Relaxed structures: Fd-3m SrPd2(110) on R-3c LaAlO3(10-14)

1 cell of SrPd2(110) on 1 of LaAlO3(10-14), with [1-10] along [1-210]; the film is strained by −3.4% and −3.5% in the plane and +4.0% along its normal. The learned potential PET-MAD placed the film on the substrate, for up to three pairs of terminations. DFT then relaxed up to 6 Å on each side of the interface, with the rest of the substrate held and the rest of the film rigid, and the same atoms of each slab alone.

The interface (14 Al, 14 La, 42 O, 20 Pd and 10 Sr atoms), relaxed in r2SCAN+rVV10:
100
Lattice="5.3496 0 0 0 7.5583 0 0 0 46.08" pbc="T T F"
O 1.676 3.75 6.846
O 3.669 7.53 6.848
O 0.037 1.844 7.819
La 2.666 1.843 7.796
La 2.683 5.625 7.795
O 5.315 5.625 7.817
Al 0.211 3.741 7.937
Al 5.137 7.52 7.938
O 3.907 3.704 8.946
O 1.441 7.483 8.951
O 4.159 0.001 9.447
O 1.188 3.781 9.445
O 2.598 1.855 10.523
Al 2.676 3.744 10.529
O 2.753 5.633 10.524
Al 2.672 7.523 10.53
La 0.007 1.851 10.55
La 5.341 5.63 10.55
O 4.128 3.674 11.742
O 1.222 7.453 11.744
O 3.88 0.045 12.011
O 1.469 3.824 12.011
O 0.15 1.861 13.205
La 2.675 1.861 13.205
Al 0 3.75 13.205
La 2.675 5.64 13.205
O 5.199 5.64 13.205
Al 0 7.53 13.205
O 3.937 3.647 14.464
O 1.413 7.427 14.464
O 4.087 0.081 14.615
O 1.262 3.861 14.615
La 0 1.868 15.874
O 2.524 1.868 15.874
Al 2.675 3.758 15.874
La 0 5.647 15.874
O 2.825 5.647 15.874
Al 2.675 7.537 15.874
O 4.087 3.655 17.134
O 1.262 7.434 17.134
O 3.937 0.089 17.284
O 1.413 3.868 17.284
O 0.15 1.875 18.544
La 2.675 1.875 18.544
Al 0 3.765 18.544
La 2.675 5.654 18.544
O 5.199 5.654 18.544
Al 0 7.544 18.544
O 3.893 3.678 19.756
O 1.454 7.472 19.759
O 4.123 0.073 20
O 1.224 3.839 20.007
La 0.005 1.887 21.198
O 2.592 1.881 21.236
Al 2.683 3.789 21.222
O 2.765 5.661 21.205
La 5.347 5.666 21.231
Al 2.672 7.531 21.215
O 4.157 3.737 22.353
O 1.212 7.501 22.367
O 3.899 0.01 22.75
O 1.473 3.836 22.764
O 0.044 1.896 23.837
La 2.664 1.875 23.824
Al 5.229 3.773 23.835
Al 0.13 7.554 23.844
O 5.311 5.653 23.881
La 2.689 5.692 24.036
O 1.581 0.05 24.987
O 3.754 3.664 24.978
Pd 1.821 3.813 26.265
Pd 4.408 7.336 26.285
Sr 4.448 2.855 27.172
Sr 1.719 0.633 27.312
Pd 0.376 5.479 27.746
Pd 3.06 5.576 27.812
Pd 1.764 3.543 29.025
Pd 4.455 7.485 29.059
Sr 4.452 4.494 30.4
Sr 1.772 6.512 30.434
Pd 0.46 1.723 30.476
Pd 3.131 1.753 30.477
Pd 1.772 3.626 31.878
Pd 4.448 7.404 31.878
Sr 1.774 0.762 33.32
Sr 4.448 2.707 33.32
Pd 0.436 5.517 33.32
Pd 3.113 5.511 33.318
Pd 1.775 3.597 34.724
Pd 4.448 7.433 34.725
Sr 4.449 4.524 36.147
Sr 1.772 6.504 36.144
Pd 0.438 1.738 36.202
Pd 3.111 1.738 36.203
Pd 1.776 3.498 37.701
Pd 4.452 7.535 37.696
Pd 0.438 5.517 38.832
Pd 3.113 5.519 38.828
Sr 1.777 0.515 39.241
Sr 4.45 2.977 39.259

The strained slab of Fd-3m SrPd2(110) alone (20 Pd and 10 Sr atoms), relaxed in r2SCAN+rVV10:
30
Lattice="5.3496 0 0 0 7.5583 0 0 0 25.92" pbc="T T F"
Pd 1.776 3.639 6.493
Pd 4.451 7.382 6.493
Sr 1.776 0.642 7.443
Sr 4.451 2.82 7.447
Pd 0.438 5.511 7.921
Pd 3.113 5.51 7.921
Pd 1.775 3.532 9.196
Pd 4.45 7.49 9.195
Pd 0.438 1.732 10.637
Pd 3.112 1.731 10.638
Sr 4.45 4.512 10.574
Sr 1.775 6.509 10.573
Pd 1.775 3.621 12.032
Pd 4.451 7.4 12.032
Sr 1.777 0.757 13.474
Sr 4.451 2.703 13.474
Pd 0.439 5.512 13.474
Pd 3.116 5.507 13.472
Pd 1.778 3.593 14.878
Pd 4.451 7.429 14.879
Sr 4.452 4.519 16.301
Sr 1.775 6.5 16.298
Pd 0.441 1.733 16.356
Pd 3.114 1.734 16.358
Pd 1.779 3.493 17.855
Pd 4.454 7.53 17.85
Pd 0.441 5.513 18.986
Pd 3.116 5.514 18.982
Sr 1.78 0.511 19.395
Sr 4.453 2.973 19.413

The interface (14 Al, 14 La, 42 O, 20 Pd and 10 Sr atoms), relaxed in r2SCAN+rVV10:
100
Lattice="5.3496 0 0 0 7.5583 0 0 0 46.08" pbc="T T F"
O 3.652 3.746 6.875
O 1.693 7.523 6.872
O 0.055 1.879 7.836
La 2.665 1.887 7.839
La 2.684 5.663 7.839
O 5.296 5.656 7.837
Al 5.129 3.759 7.96
Al 0.22 7.539 7.959
O 3.93 0.034 9.017
O 1.417 3.813 9.022
O 4.14 3.696 9.449
O 1.208 7.476 9.448
La 0.002 1.863 10.587
O 2.571 1.865 10.566
Al 2.689 3.753 10.571
O 2.78 5.645 10.564
La 5.347 5.641 10.588
Al 2.66 7.532 10.571
O 4.055 0.058 11.861
O 1.296 3.838 11.863
O 3.959 3.661 11.971
O 1.392 7.439 11.972
O 0.15 1.861 13.246
La 2.675 1.861 13.246
Al 0 3.75 13.246
La 2.675 5.64 13.246
O 5.199 5.64 13.246
Al 0 7.53 13.246
O 3.937 3.647 14.506
O 1.413 7.427 14.506
O 4.087 0.081 14.656
O 1.262 3.861 14.656
La 0 1.868 15.916
O 2.524 1.868 15.916
Al 2.675 3.758 15.916
La 0 5.647 15.916
O 2.825 5.647 15.916
Al 2.675 7.537 15.916
O 4.087 3.655 17.175
O 1.262 7.434 17.175
O 3.937 0.089 17.326
O 1.413 3.868 17.326
O 0.15 1.875 18.585
La 2.675 1.875 18.585
Al 0 3.765 18.585
La 2.675 5.654 18.585
O 5.199 5.654 18.585
Al 0 7.544 18.585
O 3.994 0.075 19.897
O 1.359 3.864 19.892
O 1.321 7.45 19.947
O 4.031 3.679 19.952
La 0 5.655 21.247
Al 2.696 0 21.256
O 2.569 1.872 21.258
La 5.349 1.873 21.279
Al 2.65 3.747 21.253
O 2.776 5.65 21.266
O 4.107 0.041 22.464
O 1.23 3.81 22.452
O 3.929 3.699 22.746
O 1.408 7.497 22.735
La 2.681 5.642 23.837
O 0.054 1.864 23.934
Al 0.141 3.76 23.925
O 5.298 5.644 23.925
Al 5.21 7.538 23.926
La 2.671 1.869 24.017
O 1.659 3.849 25.026
O 3.685 7.475 25.035
Pd 1.502 0.081 26.236
Pd 3.967 3.636 26.241
Sr 1.343 4.521 27.29
Sr 4.116 6.735 27.268
Pd 0.048 1.842 27.665
Pd 2.724 1.857 27.827
Pd 4.092 3.815 29.023
Pd 1.371 7.437 29.015
Sr 4.073 0.843 30.395
Sr 1.392 2.846 30.403
Pd 0.062 5.624 30.461
Pd 2.735 5.629 30.451
Pd 4.07 3.736 31.855
Pd 1.394 7.516 31.855
Pd 0.058 1.849 33.297
Pd 2.735 1.844 33.295
Sr 1.396 4.652 33.297
Sr 4.07 6.598 33.297
Pd 4.07 3.766 34.702
Pd 1.397 7.488 34.702
Sr 4.071 0.856 36.124
Sr 1.394 2.837 36.121
Pd 0.06 5.628 36.179
Pd 2.733 5.628 36.181
Pd 4.074 3.867 37.673
Pd 1.398 7.388 37.678
Pd 0.06 1.85 38.809
Pd 2.735 1.851 38.805
Sr 1.399 4.406 39.218
Sr 4.072 6.867 39.236

The interface (14 Al, 14 La, 42 O, 20 Pd and 10 Sr atoms), relaxed in r2SCAN+rVV10:
100
Lattice="5.3496 0 0 0 7.5583 0 0 0 48" pbc="T T F"
O 1.676 3.75 7.364
O 3.669 7.53 7.367
O 0.037 1.844 8.338
La 2.666 1.843 8.315
La 2.683 5.625 8.314
O 5.315 5.625 8.336
Al 0.211 3.741 8.456
Al 5.137 7.52 8.456
O 3.907 3.704 9.465
O 1.441 7.483 9.47
O 4.159 0.001 9.966
O 1.188 3.781 9.964
O 2.598 1.855 11.042
Al 2.676 3.744 11.048
O 2.753 5.633 11.043
Al 2.672 7.523 11.049
La 0.007 1.851 11.069
La 5.341 5.63 11.069
O 4.128 3.674 12.261
O 1.222 7.453 12.263
O 3.88 0.045 12.529
O 1.469 3.824 12.53
O 0.15 1.861 13.724
La 2.675 1.861 13.724
Al 0 3.75 13.724
La 2.675 5.64 13.724
O 5.199 5.64 13.724
Al 0 7.53 13.724
O 3.937 3.647 14.983
O 1.413 7.427 14.983
O 4.087 0.081 15.133
O 1.262 3.861 15.133
La 0 1.868 16.393
O 2.524 1.868 16.393
Al 2.675 3.758 16.393
La 0 5.647 16.393
O 2.825 5.647 16.393
Al 2.675 7.537 16.393
O 4.087 3.655 17.653
O 1.262 7.434 17.653
O 3.937 0.089 17.803
O 1.413 3.868 17.803
O 0.15 1.875 19.063
La 2.675 1.875 19.063
Al 0 3.765 19.063
La 2.675 5.654 19.063
O 5.199 5.654 19.063
Al 0 7.544 19.063
O 3.876 3.678 20.258
O 1.446 7.477 20.29
O 4.118 0.074 20.522
O 1.212 3.837 20.543
La 0.015 1.875 21.709
Al 2.682 3.797 21.738
O 2.76 5.664 21.721
Al 2.669 7.527 21.747
O 2.595 1.882 21.766
La 0.004 5.689 21.757
O 4.171 3.74 22.83
O 1.209 7.511 22.909
O 3.907 0.006 23.28
O 1.496 3.846 23.327
La 2.685 1.865 24.33
Al 5.197 3.783 24.296
Al 0.123 0.003 24.42
O 0.089 1.93 24.378
O -0.001 5.641 24.423
La 2.692 5.692 24.623
O 1.611 0.084 25.515
O 3.773 3.686 25.466
Pd 4.081 7.405 26.765
Sr 4.135 2.958 27.694
Sr 1.407 0.619 27.839
Pd 0.112 5.514 28.171
Pd 2.75 5.492 28.19
Pd 1.423 3.531 29.432
Pd 4.092 7.444 29.511
Pd 0.08 1.73 30.9
Pd 2.749 1.724 30.901
Sr 4.095 4.494 30.852
Sr 1.415 6.484 30.879
Pd 1.419 3.619 32.319
Pd 4.092 7.4 32.332
Sr 1.421 0.754 33.74
Sr 4.096 2.699 33.74
Pd 0.086 5.508 33.738
Pd 2.758 5.503 33.741
Pd 1.419 3.615 35.179
Pd 4.095 7.395 35.179
Pd 0.085 1.737 36.606
Pd 2.753 1.736 36.606
Sr 4.093 4.481 36.65
Sr 1.419 6.474 36.579
Pd 4.096 7.451 37.976
Pd 1.42 3.519 38.11
Pd 0.099 5.505 39.301
Pd 2.741 5.508 39.303
Sr 1.42 0.646 39.584
Sr 4.093 2.998 39.908
Pd 4.097 7.489 40.654

The strained slab of Fd-3m SrPd2(110) alone (20 Pd and 10 Sr atoms), relaxed in r2SCAN+rVV10:
30
Lattice="5.3496 0 0 0 7.5583 0 0 0 26.88" pbc="T T F"
Pd 4.083 7.509 6.527
Sr 4.084 2.994 7.282
Sr 1.409 0.671 7.6
Pd 0.083 5.52 7.885
Pd 2.733 5.519 7.884
Pd 1.408 3.515 9.084
Pd 4.083 7.471 9.198
Sr 4.082 4.488 10.525
Pd 0.073 1.735 10.586
Pd 2.742 1.736 10.586
Sr 1.408 6.473 10.591
Pd 1.407 3.619 12.009
Pd 4.081 7.39 12.01
Sr 1.407 0.756 13.43
Sr 4.082 2.702 13.43
Pd 0.072 5.511 13.428
Pd 2.745 5.505 13.431
Pd 1.406 3.617 14.869
Pd 4.081 7.397 14.868
Pd 0.072 1.74 16.296
Pd 2.74 1.739 16.296
Sr 4.08 4.483 16.339
Sr 1.406 6.477 16.268
Pd 4.082 7.454 17.666
Pd 1.407 3.522 17.799
Pd 0.085 5.507 18.991
Pd 2.728 5.51 18.993
Sr 1.407 0.649 19.274
Sr 4.08 3.001 19.598
Pd 4.083 7.491 20.343
